Relaxed crystal structures

HfGe7O16 (P2), relaxed in HSE06:
{"group": "P2", "cell": {"a": 7.42, "b": 7.4, "c": 7.374, "beta": 89.56}, "sites": [["Hf", "1a", 0, 0.1858, 0], ["Ge", "1c", 0.5, 0.6841, 0], ["Ge", "1b", 0, 0.8165, 0.5], ["Ge", "1d", 0.5, 0.307, 0.5], ["Ge", "2e", 0.802, 0.5105, 0.2605], ["Ge", "2e", 0.3255, 0.9886, 0.2561], ["O", "2e", 0.6774, 0.4544, 0.453], ["O", "2e", 0.1849, 0.9511, 0.4431], ["O", "2e", 0.9418, 0.3317, 0.2081], ["O", "2e", 0.461, 0.8037, 0.201], ["O", "2e", 0.9394, 0.6953, 0.3081], ["O", "2e", 0.4614, 0.1735, 0.3097], ["O", "2e", 0.6816, 0.5472, 0.0602], ["O", "2e", 0.204, 0.0366, 0.0643]]}

HfGe7O16 (P2), relaxed in r2SCAN:
{"group": "P2", "cell": {"a": 7.228, "b": 7.196, "c": 7.223, "beta": 89.46}, "sites": [["Hf", "1a", 0, 0.1753, 0], ["Ge", "1c", 0.5, 0.671, 0], ["Ge", "1b", 0, 0.8292, 0.5], ["Ge", "1d", 0.5, 0.3167, 0.5], ["Ge", "2e", 0.8132, 0.5102, 0.2609], ["Ge", "2e", 0.3373, 0.9886, 0.2541], ["O", "2e", 0.6862, 0.4672, 0.4627], ["O", "2e", 0.193, 0.9669, 0.4491], ["O", "2e", 0.9584, 0.3239, 0.2185], ["O", "2e", 0.4732, 0.7923, 0.2095], ["O", "2e", 0.9513, 0.7059, 0.2985], ["O", "2e", 0.4773, 0.1813, 0.3007], ["O", "2e", 0.6907, 0.5309, 0.0524], ["O", "2e", 0.2159, 0.0242, 0.0525]]}

BiGe7O15F (P1), relaxed in HSE06:
{"group": "P1", "cell": {"a": 7.085, "b": 7.694, "c": 7.578, "alpha": 86.8, "beta": 90.85, "gamma": 92.12}, "sites": [["Bi", "1a", -0.0318, 0.2395, 1.0244], ["Ge", "1a", 0.466, 0.6858, -0.0169], ["Ge", "1a", -0.0708, 0.7932, 0.4995], ["Ge", "1a", 0.4528, 0.2393, 0.4997], ["Ge", "1a", 0.7208, 0.5197, 0.2897], ["Ge", "1a", 0.1845, 0.4882, 0.7073], ["Ge", "1a", 0.2505, 0.9548, 0.2322], ["Ge", "1a", 0.683, 0.9957, 0.7654], ["O", "1a", 0.7228, 0.6679, 0.4514], ["O", "1a", 0.3191, 0.4203, 0.5335], ["O", "1a", 0.3453, 1.0526, 0.4191], ["O", "1a", 0.842, 0.9714, 0.5958], ["F", "1a", 0.9614, 0.479, 0.283], ["O", "1a", 0.0196, 0.3247, 0.7644], ["O", "1a", 0.3892, 0.7865, 0.1685], ["O", "1a", 0.5289, 0.8135, 0.7964], ["O", "1a", 1.0305, 0.8655, 0.3003], ["O", "1a", 0.0862, 0.6861, 0.6411], ["O", "1a", 0.6167, 0.3166, 0.34], ["O", "1a", 0.5554, 0.1797, 0.702], ["O", "1a", 0.6648, 0.5779, 0.0714], ["O", "1a", 0.3045, 0.5289, 0.9079], ["O", "1a", 0.2147, 0.1011, 0.0557], ["O", "1a", 0.798, 0.0273, 0.9622]]}

BiGe7O15F (P1), no spin, relaxed in HSE06:
{"group": "P1", "cell": {"a": 7.319, "b": 7.395, "c": 7.534, "alpha": 89.53, "beta": 89.04, "gamma": 89.21}, "sites": [["Bi", "1a", 0.14, 0.0535, 0.833], ["Ge", "1a", 0.4764, 0.6975, 0.0184], ["Ge", "1a", 0.9772, 0.8006, 0.4799], ["Ge", "1a", 0.5211, 0.3089, 0.52], ["Ge", "1a", 0.7977, 0.5013, 0.243], ["Ge", "1a", 0.1985, 0.5107, 0.7407], ["Ge", "1a", 0.3071, 1.0094, 0.2699], ["Ge", "1a", 0.6942, 0.9867, 0.7542], ["O", "1a", 0.711, 0.4287, 0.4463], ["O", "1a", 0.3647, 0.4799, 0.5737], ["O", "1a", 0.1477, 0.9609, 0.4406], ["O", "1a", 0.7767, 0.9133, 0.5457], ["F", "1a", 0.9352, 0.3325, 0.1659], ["O", "1a", 0.0741, 0.3189, 0.7711], ["O", "1a", 0.4269, 0.8091, 0.2166], ["O", "1a", 0.5269, 0.841, 0.8397], ["O", "1a", 0.9402, 0.6822, 0.2866], ["O", "1a", 0.0514, 0.685, 0.669], ["O", "1a", 0.4588, 0.166, 0.3516], ["O", "1a", 0.5606, 0.1824, 0.7126], ["O", "1a", 0.6505, 0.5444, 0.0694], ["O", "1a", 0.2849, 0.5863, 0.9427], ["O", "1a", 0.212, 0.1065, 0.0877], ["O", "1a", 0.8662, 0.0118, 0.9025]]}

PbGe7O16 (P2), relaxed in HSE06:
{"group": "P2", "cell": {"a": 7.281, "b": 7.272, "c": 7.361, "beta": 90.31}, "sites": [["Pb", "1a", 0, 0.1995, 0], ["Ge", "1c", 0.5, 0.6726, 0], ["Ge", "1b", 0, 0.8324, 0.5], ["Ge", "1d", 0.5, 0.3071, 0.5], ["Ge", "2e", 0.8073, 0.51, 0.2679], ["Ge", "2e", 0.3286, 0.9915, 0.2461], ["O", "2e", 0.6824, 0.4569, 0.4612], ["O", "2e", 0.1834, 0.9692, 0.4323], ["O", "2e", 0.9672, 0.335, 0.2368], ["O", "2e", 0.4578, 0.7941, 0.2005], ["O", "2e", 0.932, 0.71, 0.3086], ["O", "2e", 0.4724, 0.1747, 0.3045], ["O", "2e", 0.6847, 0.5312, 0.0632], ["O", "2e", 0.2195, 0.032, 0.0402]]}

Ge7PoO16 (P2), relaxed in HSE06:
{"group": "P2", "cell": {"a": 7.43, "b": 6.847, "c": 7.726, "beta": 94.05}, "sites": [["Po", "1a", 0, 0.2722, 0], ["Ge", "1c", 0.5, 0.6737, 0], ["Ge", "1b", 0, 0.8353, 0.5], ["Ge", "1d", 0.5, 0.3135, 0.5], ["Ge", "2e", 0.7971, 0.493, 0.2887], ["Ge", "2e", 0.307, 0.995, 0.2501], ["O", "2e", 0.6763, 0.4743, 0.4712], ["O", "2e", 0.1878, 0.9624, 0.4343], ["O", "2e", 0.9232, 0.2852, 0.2615], ["O", "2e", 0.432, 0.7963, 0.1829], ["O", "2e", 0.9332, 0.7003, 0.3156], ["O", "2e", 0.4618, 0.1792, 0.31], ["O", "2e", 0.6777, 0.5249, 0.0831], ["O", "2e", 0.181, 0.0648, 0.0614]]}

ZrGe7O16 (P2), relaxed in HSE06:
{"group": "P2", "cell": {"a": 7.421, "b": 7.402, "c": 7.377, "beta": 89.53}, "sites": [["Zr", "1a", 0, 0.1856, 0], ["Ge", "1c", 0.5, 0.6831, 0], ["Ge", "1b", 0, 0.8169, 0.5], ["Ge", "1d", 0.5, 0.3063, 0.5], ["Ge", "2e", 0.8018, 0.5106, 0.2612], ["Ge", "2e", 0.3262, 0.988, 0.2559], ["O", "2e", 0.6774, 0.4539, 0.4536], ["O", "2e", 0.1847, 0.9515, 0.4424], ["O", "2e", 0.9425, 0.3324, 0.2089], ["O", "2e", 0.461, 0.8024, 0.2012], ["O", "2e", 0.9385, 0.696, 0.3084], ["O", "2e", 0.4623, 0.1726, 0.3098], ["O", "2e", 0.6815, 0.5463, 0.0607], ["O", "2e", 0.2054, 0.0362, 0.0638]]}

PbGe7O16 (C2), no spin, relaxed in HSE06:
{"group": "I2", "cell": {"a": 7.296, "b": 7.267, "c": 14.819, "beta": 90.07}, "sites": [["Pb", "2a", 0, 0.1962, 0], ["Ge", "2b", 0.5, 0.6774, 0], ["Ge", "4c", 0.003, 0.8161, 0.2492], ["Ge", "4c", 0.8, 0.5153, 0.1287], ["Ge", "4c", 0.3323, 0.9839, 0.1298], ["O", "4c", 0.6567, 0.483, 0.2208], ["O", "4c", 0.2065, 0.9317, 0.2263], ["O", "4c", 0.9472, 0.3275, 0.1178], ["O", "4c", 0.4725, 0.7988, 0.1003], ["O", "4c", 0.9323, 0.7102, 0.1498], ["O", "4c", 0.4727, 0.1692, 0.1589], ["O", "4c", 0.6891, 0.5369, 0.0243], ["O", "4c", 0.2108, 0.0257, 0.0315]]}

PbGe7O16 (C2), no spin, relaxed in HSE06:
{"group": "C2", "cell": {"a": 16.5, "b": 7.322, "c": 14.453, "beta": 116.22}, "sites": [["Pb", "4c", 0.1318, 0.0045, 0.2237], ["Ge", "4c", 0.1264, 0.5006, 0.9763], ["Ge", "4c", 0.1179, 0.0061, 0.7124], ["Ge", "4c", 0.1249, 0.5027, 0.4696], ["Ge", "2a", 0, 0.8046, 0], ["Ge", "2b", 0, 0.8021, 0.5], ["Ge", "4c", 0.9978, 0.3348, 0.2531], ["Ge", "4c", 0.261, 0.2025, 0.1266], ["Ge", "4c", 0.2612, 0.6714, 0.3916], ["O", "4c", 0.0119, 0.9439, 0.1028], ["O", "4c", 0.2487, 0.0573, 0.215], ["O", "4c", 0.0987, 0.2178, 0.2895], ["O", "4c", 0.1618, 0.7896, 0.3209], ["O", "4c", 0.0314, 0.4539, 0.8619], ["O", "4c", 0.2209, 0.5666, 0.9614], ["O", "4c", 0.0982, 0.6747, 0.0394], ["O", "4c", 0.1574, 0.3132, 0.0594], ["O", "4c", 0.0194, 0.9421, 0.6057], ["O", "4c", 0.2118, 0.0299, 0.6881], ["O", "4c", 0.0962, 0.2074, 0.7618], ["O", "4c", 0.1464, 0.8443, 0.8107], ["O", "4c", 0.0269, 0.4923, 0.3533], ["O", "4c", 0.2303, 0.5365, 0.4708], ["O", "4c", 0.0995, 0.6785, 0.5343], ["O", "4c", 0.1414, 0.3001, 0.5399]]}

BiGe7O15F (P1), no spin, relaxed in HSE06:
{"group": "P1", "cell": {"a": 7.252, "b": 7.48, "c": 9.432, "alpha": 63.77, "beta": 67.19, "gamma": 88.5}, "sites": [["Bi", "1a", 0.2068, 0.1396, 0.8379], ["Ge", "1a", 0.4904, 0.6848, 0.005], ["Ge", "1a", 0.2308, 0.0459, 0.4897], ["Ge", "1a", 0.7414, 0.5658, 0.5032], ["Ge", "1a", 0.6371, 0.3954, 0.2764], ["Ge", "1a", 0.3294, 0.6383, 0.751], ["Ge", "1a", 0.1821, 0.8524, 0.2601], ["Ge", "1a", 0.8124, 0.1123, 0.7242], ["O", "1a", 0.9832, 0.673, 0.4484], ["O", "1a", 0.5752, 0.7019, 0.5863], ["O", "1a", 0.3993, 0.2529, 0.4375], ["O", "1a", -0.0058, 0.1205, 0.5325], ["F", "1a", 0.8034, 0.2311, 0.2726], ["O", "1a", 0.1846, 0.4389, 0.7787], ["O", "1a", 0.3569, 0.7117, 0.1896], ["O", "1a", 0.6106, 0.9143, 0.8195], ["O", "1a", 0.7161, 0.5695, 0.3252], ["O", "1a", 0.2205, 0.858, 0.6891], ["O", "1a", 0.3069, -0.021, 0.3254], ["O", "1a", 0.6807, 0.3152, 0.6684], ["O", "1a", 0.6498, 0.5176, 0.0665], ["O", "1a", 0.3285, 0.5845, 0.952], ["O", "1a", 0.1086, 0.0182, 0.1053], ["O", "1a", 0.9093, 0.095, 0.868]]}

BiGe7O15F (P1), no spin, relaxed in HSE06:
{"group": "P1", "cell": {"a": 10.421, "b": 10.389, "c": 9.301, "alpha": 55.55, "beta": 90.02, "gamma": 89.54}, "sites": [["Bi", "1a", 0.0934, 0.0474, 0.8476], ["Bi", "1a", 0.4647, 0.5246, 0.1555], ["Ge", "1a", 0.5928, 0.0931, 0.0061], ["Ge", "1a", 0.0926, 0.5928, -0.0083], ["Ge", "1a", 0.3949, 0.137, 0.5198], ["Ge", "1a", 0.8738, 0.1644, 0.4921], ["Ge", "1a", 0.4128, 0.6536, 0.4981], ["Ge", "1a", 0.9136, 0.6484, 0.4906], ["Ge", "1a", 0.1373, 0.2343, 0.2823], ["Ge", "1a", 0.1632, 0.7108, 0.2557], ["Ge", "1a", 0.6606, 0.732, 0.248], ["Ge", "1a", 0.628, 0.1893, 0.2735], ["Ge", "1a", 0.361, 0.2809, 0.7471], ["Ge", "1a", 0.8263, 0.2838, 0.7384], ["Ge", "1a", 0.8666, 0.7832, 0.7245], ["Ge", "1a", 0.3339, 0.7759, 0.7326], ["O", "1a", 0.0359, 0.2191, 0.4401], ["O", "1a", 0.5442, 0.0967, 0.4722], ["O", "1a", 0.0669, 0.6175, 0.4399], ["O", "1a", 0.5702, 0.6942, 0.4272], ["O", "1a", 0.9366, 0.1481, 0.884], ["O", "1a", 0.4513, 0.684, 0.8873], ["O", "1a", 0.4321, 0.1394, 0.9459], ["O", "1a", 0.9355, 0.66, 0.9311], ["O", "1a", 0.3959, 0.4682, 0.6896], ["O", "1a", 0.8576, 0.4747, 0.6711], ["O", "1a", 0.3143, 0.9695, 0.6769], ["O", "1a", 0.8843, 0.9711, 0.6761], ["F", "1a", 0.1177, 0.0725, 0.2819], ["O", "1a", 0.6353, 0.5937, 0.2044], ["O", "1a", 0.6207, 0.0653, 0.2055], ["O", "1a", 0.1558, 0.6103, 0.1531], ["O", "1a", 0.1993, 0.2435, 0.773], ["F", "1a", 0.7078, 0.7413, 0.7473], ["O", "1a", 0.6755, 0.2465, 0.8326], ["O", "1a", 0.1793, 0.7014, 0.8006], ["O", "1a", 0.2974, 0.2426, 0.3309], ["O", "1a", 0.7919, 0.1872, 0.3188], ["O", "1a", 0.3241, 0.6704, 0.3272], ["O", "1a", 0.8211, 0.7317, 0.3025], ["O", "1a", 0.4212, 0.2671, 0.578], ["O", "1a", 0.8111, 0.283, 0.5504], ["O", "1a", 0.3612, 0.7895, 0.5398], ["O", "1a", 0.9277, 0.7755, 0.5569], ["O", "1a", 0.1348, 0.9066, 0.1132], ["O", "1a", 0.5672, 0.3714, 0.122], ["O", "1a", 0.1038, 0.3952, 0.074], ["O", "1a", 0.6267, 0.9102, 0.0499]]}

PbGe7O16 (P1), no spin, relaxed in HSE06:
{"group": "P1", "cell": {"a": 10.264, "b": 10.242, "c": 9, "alpha": 55.43, "beta": 89.64, "gamma": 89.57}, "sites": [["Pb", "1a", 0.0812, 0.0992, 0.0162], ["Pb", "1a", 0.6646, 0.2202, 0.2501], ["Ge", "1a", 0.573, 0.0873, 0.9928], ["Ge", "1a", 0.0989, 0.5819, 0.0011], ["Ge", "1a", 0.6014, 0.6111, 0.9813], ["Ge", "1a", 0.4102, 0.1564, 0.5155], ["Ge", "1a", 0.9271, 0.152, 0.5158], ["Ge", "1a", 0.3988, 0.6614, 0.4982], ["Ge", "1a", 0.8888, 0.6565, 0.4926], ["Ge", "1a", 0.1709, 0.2191, 0.2716], ["Ge", "1a", 0.1433, 0.7009, 0.2597], ["Ge", "1a", 0.6451, 0.7229, 0.2391], ["Ge", "1a", 0.335, 0.2936, 0.7458], ["Ge", "1a", 0.8151, 0.2854, 0.7469], ["Ge", "1a", 0.3429, 0.7865, 0.7465], ["Ge", "1a", 0.8571, 0.7808, 0.7488], ["O", "1a", 0.0927, 0.1867, 0.4622], ["O", "1a", 0.5767, 0.1429, 0.4891], ["O", "1a", 0.051, 0.6332, 0.4533], ["O", "1a", 0.5593, 0.6625, 0.4346], ["O", "1a", 0.4086, 0.1437, 0.9473], ["O", "1a", 0.8902, 0.1603, 0.9549], ["O", "1a", 0.4368, 0.6571, 0.9349], ["O", "1a", 0.935, 0.6256, 0.9417], ["O", "1a", 0.3653, 0.4804, 0.6996], ["O", "1a", 0.8262, 0.4819, 0.6779], ["O", "1a", 0.3501, 0.977, 0.6978], ["O", "1a", 0.9031, 0.9617, 0.7082], ["O", "1a", 0.139, 0.0619, 0.2526], ["O", "1a", 0.6215, 0.0606, 0.1923], ["O", "1a", 0.1368, 0.5668, 0.1985], ["O", "1a", 0.637, 0.5814, 0.1883], ["O", "1a", 0.1681, 0.2595, 0.7774], ["O", "1a", 0.6517, 0.2293, 0.7924], ["O", "1a", 0.1828, 0.7218, 0.8063], ["O", "1a", 0.6908, 0.7583, 0.7976], ["O", "1a", 0.3375, 0.2219, 0.3089], ["O", "1a", 0.8561, 0.1933, 0.3184], ["O", "1a", 0.304, 0.7105, 0.314], ["O", "1a", 0.807, 0.7332, 0.2896], ["O", "1a", 0.385, 0.3014, 0.5563], ["O", "1a", 0.8731, 0.2848, 0.5653], ["O", "1a", 0.3853, 0.8016, 0.5496], ["O", "1a", 0.8849, 0.7928, 0.5505], ["O", "1a", 0.1276, 0.3887, 0.0613], ["O", "1a", 0.6299, 0.4294, 0.0116], ["O", "1a", 0.0943, 0.8792, 0.0669], ["O", "1a", 0.5924, 0.8971, 0.0407]]}

CeGe7O16 (C2), relaxed in HSE06:
{"group": "I2", "cell": {"a": 7.46, "b": 7.447, "c": 15.119, "beta": 89.1}, "sites": [["Ce", "2a", 0, 0.2018, 0], ["Ge", "2b", 0.5, 0.6817, 0], ["Ge", "4c", 0.0004, 0.8057, 0.2485], ["Ge", "4c", 0.7832, 0.5289, 0.1291], ["Ge", "4c", 0.3376, 0.9724, 0.1378], ["O", "4c", 0.6266, 0.4863, 0.2131], ["O", "4c", 0.2146, 0.8902, 0.228], ["O", "4c", 0.9273, 0.3502, 0.1117], ["O", "4c", 0.4754, 0.8012, 0.0978], ["O", "4c", 0.902, 0.7253, 0.1523], ["O", "4c", 0.4876, 0.1376, 0.172], ["O", "4c", 0.6862, 0.5488, 0.0239], ["O", "4c", 0.2043, 0.0476, 0.0535]]}

CeGe7O16 (P1), relaxed in r2SCAN:
{"group": "P1", "cell": {"a": 10.48, "b": 10.014, "c": 8.751, "alpha": 55.66, "beta": 88.41, "gamma": 89.25}, "sites": [["Ce", "1a", 0.0597, 0.131, 0.0238], ["Ce", "1a", 0.7062, 0.2052, 0.2489], ["Ge", "1a", 0.566, 0.0731, 0.9961], ["Ge", "1a", 0.0958, 0.5743, -0.0056], ["Ge", "1a", 0.6038, 0.6027, 0.9678], ["Ge", "1a", 0.4178, 0.1574, 0.5136], ["Ge", "1a", 0.95, 0.1475, 0.5829], ["Ge", "1a", 0.3981, 0.664, 0.4912], ["Ge", "1a", 0.8769, 0.6745, 0.4692], ["Ge", "1a", 0.1711, 0.2099, 0.3075], ["Ge", "1a", 0.1357, 0.7011, 0.2643], ["Ge", "1a", 0.643, 0.7181, 0.2246], ["Ge", "1a", 0.3428, 0.297, 0.7517], ["Ge", "1a", 0.7994, 0.2992, 0.7925], ["Ge", "1a", 0.3469, 0.7862, 0.7447], ["Ge", "1a", 0.861, 0.7807, 0.7418], ["O", "1a", 0.1097, 0.193, 0.5058], ["O", "1a", 0.5762, 0.1444, 0.4687], ["O", "1a", 0.0352, 0.6228, 0.4613], ["O", "1a", 0.5549, 0.663, 0.4223], ["O", "1a", 0.4074, 0.1351, 0.9567], ["O", "1a", 0.857, 0.2264, 1.0125], ["O", "1a", 0.4424, 0.6516, 0.9288], ["O", "1a", 0.9393, 0.6055, 0.9144], ["O", "1a", 0.3769, 0.4853, 0.7103], ["O", "1a", 0.794, 0.508, 0.6502], ["O", "1a", 0.3521, 0.9773, 0.7052], ["O", "1a", 0.9252, 0.9396, 0.742], ["O", "1a", 0.1212, 0.0536, 0.2911], ["O", "1a", 0.6189, 0.0427, 0.1978], ["O", "1a", 0.1184, 0.5707, 0.1927], ["O", "1a", 0.6425, 0.5664, 0.1837], ["O", "1a", 0.1802, 0.2692, 0.7971], ["O", "1a", 0.6525, 0.221, 0.7947], ["O", "1a", 0.1898, 0.7138, 0.8043], ["O", "1a", 0.6973, 0.7614, 0.7901], ["O", "1a", 0.3356, 0.2246, 0.3099], ["O", "1a", 0.8592, 0.2303, 0.3899], ["O", "1a", 0.295, 0.6916, 0.3226], ["O", "1a", 0.8018, 0.7492, 0.2601], ["O", "1a", 0.3955, 0.3077, 0.5554], ["O", "1a", 0.9253, 0.2209, 0.724], ["O", "1a", 0.3851, 0.8159, 0.5315], ["O", "1a", 0.8746, 0.8237, 0.5166], ["O", "1a", 0.1217, 0.369, 0.0806], ["O", "1a", 0.6347, 0.4172, 0.0048], ["O", "1a", 0.09, 0.8948, 0.092], ["O", "1a", 0.5848, 0.8878, 0.0205]]}

PbGe7O16 (P1), no spin, relaxed in HSE06:
{"group": "P1", "cell": {"a": 9.021, "b": 7.269, "c": 14.508, "alpha": 89.84, "beta": 113.65, "gamma": 66.21}, "sites": [["Pb", "1a", 0.2522, 0.8784, 0.2127], ["Pb", "1a", -0.0019, 0.2977, 0.7516], ["Ge", "1a", 0.2609, 0.377, 0.9849], ["Ge", "1a", 0.2558, 0.846, 0.7146], ["Ge", "1a", 0.2479, 0.3783, 0.4701], ["Ge", "1a", 0.7313, 0.1105, 0.7755], ["Ge", "1a", 0.7478, 0.6288, 0.0258], ["Ge", "1a", 0.7629, 0.1267, 0.2879], ["Ge", "1a", 0.7399, 0.637, 0.5207], ["Ge", "1a", 0.9929, 0.8149, 0.9895], ["Ge", "1a", -0.0004, 0.8086, 0.4996], ["Ge", "1a", 0.9929, 0.3374, 0.253], ["Ge", "1a", 0.5277, 0.9388, 0.1312], ["Ge", "1a", 0.5044, 0.4206, 0.8808], ["Ge", "1a", 0.481, 0.9335, 0.6113], ["Ge", "1a", 0.5054, 0.4186, 0.3809], ["O", "1a", 0.0167, 0.9615, 0.0845], ["O", "1a", 0.4961, 0.8017, 0.2147], ["O", "1a", 0.191, 0.1162, 0.2855], ["O", "1a", 0.3039, 0.6317, 0.3075], ["O", "1a", 0.0633, 0.4261, 0.8774], ["O", "1a", 0.4534, 0.3261, 0.9686], ["O", "1a", 0.2027, 0.5993, 0.0364], ["O", "1a", 0.3247, 0.1634, 0.0733], ["O", "1a", 0.0463, 0.9156, 0.6099], ["O", "1a", 0.4333, 0.792, 0.6829], ["O", "1a", 0.232, 0.0503, 0.7794], ["O", "1a", 0.3089, 0.6317, 0.7977], ["O", "1a", 0.0497, 0.4573, 0.3569], ["O", "1a", 0.4515, 0.3093, 0.463], ["O", "1a", 0.1983, 0.586, 0.5312], ["O", "1a", 0.2883, 0.1644, 0.5491], ["O", "1a", 0.9448, 0.9617, 0.8764], ["O", "1a", 0.5609, 0.227, 0.8134], ["O", "1a", 0.7571, 0.2942, 0.7142], ["O", "1a", 0.6747, 0.9548, 0.6915], ["O", "1a", 0.9363, 0.4951, 0.1415], ["O", "1a", 0.5577, 0.7952, 0.0386], ["O", "1a", 0.8074, 0.7671, 0.9608], ["O", "1a", 0.6913, 0.4657, 0.9459], ["O", "1a", 0.9594, 0.9809, 0.3985], ["O", "1a", 0.5681, 0.2447, 0.3053], ["O", "1a", 0.8019, 0.3058, 0.2334], ["O", "1a", 0.7199, 0.9739, 0.1974], ["O", "1a", 0.9317, 0.5169, 0.636], ["O", "1a", 0.5364, 0.7898, 0.5242], ["O", "1a", 0.7994, 0.7855, 0.4605], ["O", "1a", 0.696, 0.4585, 0.4478]]}

PbGe7O16 (P1), relaxed in r2SCAN:
{"group": "P1", "cell": {"a": 8.841, "b": 7.105, "c": 14.192, "alpha": 89.56, "beta": 113.46, "gamma": 66.66}, "sites": [["Pb", "1a", 0.2554, 0.8801, 0.2248], ["Pb", "1a", 0.4947, 0.4322, 0.8725], ["Ge", "1a", 0.2335, 0.3622, 0.9802], ["Ge", "1a", 0.2351, 0.894, 0.7139], ["Ge", "1a", 0.2569, 0.3759, 0.4834], ["Ge", "1a", 0.7565, 0.103, 0.7668], ["Ge", "1a", 0.7556, 0.6324, 0.0316], ["Ge", "1a", 0.7567, 0.1291, 0.2791], ["Ge", "1a", 0.7487, 0.6287, 0.5292], ["Ge", "1a", 0.9912, 0.8233, 0.9924], ["Ge", "1a", 0.0018, 0.8178, 0.4982], ["Ge", "1a", 0.9966, 0.3533, 0.2603], ["Ge", "1a", -0.004, 0.3238, 0.75], ["Ge", "1a", 0.5122, 0.9321, 0.1261], ["Ge", "1a", 0.4964, 0.9217, 0.6225], ["Ge", "1a", 0.5153, 0.408, 0.389], ["O", "1a", 0.0158, 0.9644, 0.0928], ["O", "1a", 0.5055, 0.7863, 0.223], ["O", "1a", 0.2027, 0.1325, 0.2959], ["O", "1a", 0.3059, 0.6254, 0.3218], ["O", "1a", 0.0335, 0.423, 0.8655], ["O", "1a", 0.4361, 0.2828, 0.9679], ["O", "1a", 0.1893, 0.5857, 0.0363], ["O", "1a", 0.2913, 0.1437, 0.0699], ["O", "1a", 0.0385, 0.9648, 0.5964], ["O", "1a", 0.4467, 0.8017, 0.708], ["O", "1a", 0.2024, 0.1113, 0.7739], ["O", "1a", 0.2521, 0.692, 0.7948], ["O", "1a", 0.0472, 0.4643, 0.3717], ["O", "1a", 0.4664, 0.2935, 0.4765], ["O", "1a", 0.2089, 0.5904, 0.5453], ["O", "1a", 0.2959, 0.1538, 0.5613], ["O", "1a", 0.9592, 0.9704, 0.8811], ["O", "1a", 0.5511, 0.2308, 0.776], ["O", "1a", 0.8015, 0.278, 0.7077], ["O", "1a", 0.7079, 0.9305, 0.6859], ["O", "1a", 0.9455, 0.5316, 0.1538], ["O", "1a", 0.5449, 0.7761, 0.0343], ["O", "1a", 0.7892, 0.7972, 0.9581], ["O", "1a", 0.7418, 0.4296, 0.9654], ["O", "1a", 0.9633, 0.9658, 0.3849], ["O", "1a", 0.5661, 0.2393, 0.3052], ["O", "1a", 0.7991, 0.3161, 0.2269], ["O", "1a", 0.7, 0.9888, 0.1806], ["O", "1a", 0.9441, 0.5113, 0.6481], ["O", "1a", 0.5378, 0.7612, 0.5339], ["O", "1a", 0.7989, 0.7946, 0.4678], ["O", "1a", 0.713, 0.4461, 0.4517]]}

ZrGe7O16 (C2), relaxed in HSE06:
{"group": "I2", "cell": {"a": 7.438, "b": 7.441, "c": 14.823, "beta": 89.3}, "sites": [["Zr", "2a", 0, 0.1907, 0], ["Ge", "2b", 0.5, 0.6864, 0], ["Ge", "4c", 0.0012, 0.8083, 0.2496], ["Ge", "4c", 0.7927, 0.5194, 0.1269], ["Ge", "4c", 0.3298, 0.981, 0.1337], ["O", "4c", 0.6482, 0.477, 0.2177], ["O", "4c", 0.2067, 0.9136, 0.2285], ["O", "4c", 0.9285, 0.3367, 0.103], ["O", "4c", 0.4703, 0.8068, 0.0993], ["O", "4c", 0.9228, 0.7082, 0.1514], ["O", "4c", 0.4743, 0.1558, 0.1627], ["O", "4c", 0.6853, 0.5524, 0.0237], ["O", "4c", 0.1952, 0.0431, 0.0452]]}

Ge7SbO15F (P1), relaxed in HSE06:
{"group": "P1", "cell": {"a": 7.245, "b": 7.454, "c": 9.412, "alpha": 63.56, "beta": 67.7, "gamma": 88.82}, "sites": [["Sb", "1a", 0.187, 0.1355, 0.8541], ["Ge", "1a", 0.4908, 0.6887, 0.0025], ["Ge", "1a", 0.2335, 0.0471, 0.489], ["Ge", "1a", 0.7423, 0.5645, 0.5051], ["Ge", "1a", 0.6434, 0.391, 0.2767], ["Ge", "1a", 0.3246, 0.6307, 0.7527], ["Ge", "1a", 0.1779, 0.8618, 0.2563], ["Ge", "1a", 0.8193, 0.1132, 0.725], ["O", "1a", 0.9816, 0.6833, 0.4476], ["O", "1a", 0.5654, 0.6954, 0.5838], ["O", "1a", 0.4122, 0.2424, 0.4424], ["O", "1a", 1.0058, 0.1383, 0.5301], ["F", "1a", 0.815, 0.2335, 0.2642], ["O", "1a", 0.1765, 0.4204, 0.7947], ["O", "1a", 0.3552, 0.7288, 0.1792], ["O", "1a", 0.6307, 0.907, 0.8111], ["O", "1a", 0.7254, 0.5656, 0.3247], ["O", "1a", 0.2052, 0.8404, 0.6866], ["O", "1a", 0.3034, 0.9967, 0.3153], ["O", "1a", 0.689, 0.3174, 0.6755], ["O", "1a", 0.6426, 0.5156, 0.0713], ["O", "1a", 0.3282, 0.5865, 0.9502], ["O", "1a", 0.0925, 0.0243, 0.1058], ["O", "1a", 0.9102, 0.0911, 0.8758]]}

ZrGe7O16 (C2), relaxed in PBEsol:
{"group": "I2", "cell": {"a": 7.305, "b": 7.292, "c": 14.677, "beta": 89.1}, "sites": [["Zr", "2a", 0, 0.1815, 0], ["Ge", "2b", 0.5, 0.6778, 0], ["Ge", "4c", 0.0013, 0.8155, 0.2493], ["Ge", "4c", 0.8002, 0.5192, 0.1266], ["Ge", "4c", 0.3384, 0.9805, 0.1337], ["O", "4c", 0.6572, 0.4882, 0.2225], ["O", "4c", 0.2132, 0.9261, 0.2332], ["O", "4c", 0.9388, 0.329, 0.1066], ["O", "4c", 0.4829, 0.7975, 0.1033], ["O", "4c", 0.9367, 0.7142, 0.146], ["O", "4c", 0.4863, 0.1637, 0.1585], ["O", "4c", 0.6922, 0.5394, 0.0201], ["O", "4c", 0.2044, 0.031, 0.0405]]}

ZrGe7O16 (I-4), relaxed in HSE06:
{"group": "I-4", "cell": {"a": 7.443, "c": 15.559}, "sites": [["Zr", "2a", 0, 0, 0], ["Ge", "2b", 0, 0, 0.5], ["Ge", "2c", 0, 0.5, 0.25], ["Ge", "2d", 0, 0.5, 0.75], ["Ge", "8g", 0.2592, 0.2686, 0.1309], ["O", "8g", 0.0776, 0.2016, 0.0699], ["O", "8g", 0.4421, 0.3192, 0.0652], ["O", "8g", 0.3194, 0.0797, 0.1904], ["O", "8g", 0.1959, 0.4555, 0.1917]]}
